Relaxed structures: BeCu2SnS4

In BeCu2SnS4, every S atom was replaced by Se or Te. Each began in the structure of BeCu2SnS4, and the atoms and the lattice relaxed within its symmetry.

BeCu2SnS4 (I-42m), relaxed in optB86b-vdW (VASP):
{"group": "I-42m", "cell": {"a": 5.245, "c": 10.717}, "sites": [["Be", "2a", 0, 0, 0], ["Cu", "4d", 0, 0.5, 0.25], ["S", "8i", 0.2222, 0.2222, 0.8739], ["Sn", "2b", 0, 0, 0.5]]}

BeCu2SnS4 (I-42m), relaxed in r2SCAN+SOC (our DFT code):
{"group": "I-42m", "cell": {"a": 5.23, "c": 10.708}, "sites": [["Be", "2a", 0, 0, 0], ["Cu", "4d", 0, 0.5, 0.25], ["S", "8i", 0.2243, 0.2243, 0.8745], ["Sn", "2b", 0, 0, 0.5]]}

BeCu2SnS4 (I-42m), relaxed in PBE0-1/3 (VASP):
{"group": "I-42m", "cell": {"a": 5.203, "c": 10.88}, "sites": [["Be", "2a", 0, 0, 0], ["Cu", "4d", 0, 0.5, 0.25], ["S", "8i", 0.2264, 0.2264, 0.8784], ["Sn", "2b", 0, 0, 0.5]]}

BeCu2SnSe4 (I-42m), relaxed in r2SCAN+SOC (our DFT code):
{"group": "I-42m", "cell": {"a": 5.523, "c": 11.277}, "sites": [["Be", "2a", 0, 0, 0], ["Cu", "4d", 0, 0.5, 0.25], ["Se", "8i", 0.2241, 0.2241, 0.8725], ["Sn", "2b", 0, 0, 0.5]]}

BeCu2SnSe4 (I-42m), relaxed in HSE06 (our DFT code):
{"group": "I-42m", "cell": {"a": 5.51, "c": 11.417}, "sites": [["Be", "2a", 0, 0, 0], ["Cu", "4d", 0, 0.5, 0.25], ["Se", "8i", 0.2256, 0.2256, 0.8753], ["Sn", "2b", 0, 0, 0.5]]}

BeCu2SnTe4 (I-42m), relaxed in r2SCAN (our DFT code):
{"group": "I-42m", "cell": {"a": 5.985, "c": 12.068}, "sites": [["Be", "2a", 0, 0, 0], ["Cu", "4d", 0, 0.5, 0.25], ["Sn", "2b", 0, 0, 0.5], ["Te", "8i", 0.2252, 0.2252, 0.8688]]}

BeCu2SnTe4 (I-42m), relaxed in PBEsol (our DFT code):
{"group": "I-42m", "cell": {"a": 5.945, "c": 11.923}, "sites": [["Be", "2a", 0, 0, 0], ["Cu", "4d", 0, 0.5, 0.25], ["Sn", "2b", 0, 0, 0.5], ["Te", "8i", 0.2226, 0.2226, 0.8675]]}

BeCu2SnTe4 (I-42m), relaxed in optB86b-vdW (VASP):
{"group": "I-42m", "cell": {"a": 6.004, "c": 12.05}, "sites": [["Be", "2a", 0, 0, 0], ["Cu", "4d", 0, 0.5, 0.25], ["Sn", "2b", 0, 0, 0.5], ["Te", "8i", 0.2226, 0.2226, 0.8681]]}

BeCu2SnTe4 (I-42m), relaxed in r2SCAN+SOC (our DFT code):
{"group": "I-42m", "cell": {"a": 5.99, "c": 12.064}, "sites": [["Be", "2a", 0, 0, 0], ["Cu", "4d", 0, 0.5, 0.25], ["Sn", "2b", 0, 0, 0.5], ["Te", "8i", 0.2248, 0.2248, 0.8687]]}

BeCu2SnTe4 (I-42m), relaxed in HSE06 (our DFT code):
{"group": "I-42m", "cell": {"a": 5.974, "c": 12.154}, "sites": [["Be", "2a", 0, 0, 0], ["Cu", "4d", 0, 0.5, 0.25], ["Sn", "2b", 0, 0, 0.5], ["Te", "8i", 0.2264, 0.2264, 0.8713]]}

BeCu2SnSe4 (I-42m), held on the lattice of BeCu2SnS4, relaxed in r2SCAN (our DFT code):
{"group": "I-42m", "cell": {"a": 5.231, "c": 10.708}, "sites": [["Be", "2a", 0, 0, 0], ["Cu", "4d", 0, 0.5, 0.25], ["Se", "8i", 0.2196, 0.2196, 0.8721], ["Sn", "2b", 0, 0, 0.5]]}

BeCu2SnSe4 (I-42m), held on the lattice of BeCu2SnS4, relaxed in PBEsol (our DFT code):
{"group": "I-42m", "cell": {"a": 5.205, "c": 10.587}, "sites": [["Be", "2a", 0, 0, 0], ["Cu", "4d", 0, 0.5, 0.25], ["Se", "8i", 0.2175, 0.2175, 0.871], ["Sn", "2b", 0, 0, 0.5]]}

BeCu2SnSe4 (I-42m), held on the lattice of BeCu2SnS4, relaxed in HSE06 (our DFT code):
{"group": "I-42m", "cell": {"a": 5.222, "c": 10.86}, "sites": [["Be", "2a", 0, 0, 0], ["Cu", "4d", 0, 0.5, 0.25], ["Se", "8i", 0.2204, 0.2204, 0.8739], ["Sn", "2b", 0, 0, 0.5]]}
